Relaxed structures: P63/mmc Hf(0001) on P-31m SrSb2O6(11-20)

6 cells of Hf(0001) on 1 of SrSb2O6(11-20), with [1-100] along [0001]; the film is strained by −3.0% and −4.1% in the plane and +1.3% along its normal. The learned potential PET-MAD placed the film on the substrate, for up to three pairs of terminations. DFT then relaxed up to 6 Å on each side of the interface, with the rest of the substrate held and the rest of the film rigid, and the same atoms of each slab alone.

The interface (Hf30O42Sb14Sr7), relaxed in r2SCAN+rVV10:
93
Lattice="5.3474 0 0 0 9.1558 0 0 0 43.2" pbc="T T F"
O 1.588 7.448 6.548
O 1.588 1.703 6.551
O 1.15 4.577 7.133
Sb 2.303 3.039 7.615
Sb 2.304 6.115 7.613
Sr 0.118 9.154 7.564
O 3.579 4.576 7.879
O 3.697 1.841 8.541
O 3.698 7.312 8.54
O 1.461 2.849 9.375
O 1.457 6.308 9.37
O 1.571 -0.001 9.582
Sr 5.216 4.577 10.136
Sb 2.681 1.53 10.238
Sb 2.68 7.623 10.236
O 3.814 9.153 10.84
O 3.788 2.849 11.238
O 3.786 6.303 11.237
O 1.566 1.726 11.892
O 1.566 7.43 11.892
O 1.566 4.578 12.237
Sr 0 0 12.888
Sb 2.674 3.052 12.888
Sb 2.674 6.104 12.888
O 3.781 4.578 13.538
O 3.781 1.726 13.884
O 3.781 7.43 13.884
O 1.566 2.852 14.534
O 1.566 6.303 14.534
O 1.566 0 14.88
Sb 2.674 1.526 15.531
Sr 0 4.578 15.531
Sb 2.674 7.63 15.531
O 3.781 0 16.181
O 3.781 2.852 16.527
O 3.781 6.303 16.527
O 1.566 1.726 17.177
O 1.566 7.43 17.177
O 1.566 4.578 17.523
Sr 0 0 18.174
Sb 2.674 3.052 18.174
Sb 2.674 6.104 18.174
O 3.781 4.578 18.824
O 3.745 1.691 19.15
O 3.744 7.466 19.15
O 1.562 2.861 19.822
O 1.561 6.297 19.821
O 1.509 0.002 20.277
Sb 2.672 1.55 20.827
Sb 2.671 7.607 20.826
Sr 0.021 4.579 20.859
O 3.75 0 21.46
O 3.843 2.793 21.794
O 3.84 6.362 21.792
O 1.603 1.782 22.501
O 1.601 7.38 22.502
O 1.642 4.581 22.889
Sr 0.094 0.006 23.157
Sb 2.754 3.051 23.583
Sb 2.753 6.112 23.582
O 5.121 1.412 25.288
O 5.121 7.766 25.289
O 5.199 4.59 25.379
Hf 4.042 3.04 26.133
Hf 4.041 6.14 26.135
Hf 4.072 0.012 26.517
Hf 1.384 1.557 26.542
Hf 1.383 7.623 26.544
Hf 1.381 4.59 26.631
Hf 3.165 1.598 28.935
Hf 3.227 4.591 28.947
Hf 3.165 7.583 28.936
Hf 0.522 0.013 29.034
Hf 0.431 3.022 28.996
Hf 0.431 6.159 28.997
Hf 4.048 0.013 31.591
Hf 1.374 1.539 31.591
Hf 4.048 3.065 31.591
Hf 1.374 4.591 31.591
Hf 4.048 6.117 31.591
Hf 1.374 7.643 31.591
Hf 0.457 0.007 34.178
Hf 3.131 1.534 34.178
Hf 0.457 3.059 34.178
Hf 3.131 4.585 34.178
Hf 0.457 6.111 34.178
Hf 3.131 7.637 34.178
Hf 4.045 0.007 36.65
Hf 1.371 1.533 36.65
Hf 4.045 3.059 36.65
Hf 1.371 4.585 36.65
Hf 4.045 6.111 36.65
Hf 1.371 7.637 36.65

The strained slab of P63/mmc Hf(0001) alone (Hf30), relaxed in r2SCAN+rVV10:
30
Lattice="5.3474 0 0 0 9.1558 0 0 0 24" pbc="T T F"
Hf 4.059 0.016 6.968
Hf 1.383 1.542 6.965
Hf 4.057 3.068 6.965
Hf 1.384 4.593 6.967
Hf 4.058 6.119 6.967
Hf 1.385 7.646 6.968
Hf 0.483 0.011 9.377
Hf 3.155 1.538 9.375
Hf 0.481 3.063 9.375
Hf 3.156 4.589 9.376
Hf 0.483 6.115 9.377
Hf 3.157 7.641 9.377
Hf 4.089 0.016 12.002
Hf 1.415 1.541 12.002
Hf 4.089 3.067 12.002
Hf 1.415 4.593 12.002
Hf 4.089 6.119 12.002
Hf 1.415 7.645 12.002
Hf 0.498 0.01 14.589
Hf 3.171 1.536 14.589
Hf 0.498 3.062 14.589
Hf 3.171 4.588 14.589
Hf 0.498 6.114 14.589
Hf 3.171 7.64 14.589
Hf 4.086 0.009 17.061
Hf 1.412 1.535 17.061
Hf 4.086 3.061 17.061
Hf 1.412 4.587 17.061
Hf 4.086 6.113 17.061
Hf 1.412 7.639 17.061
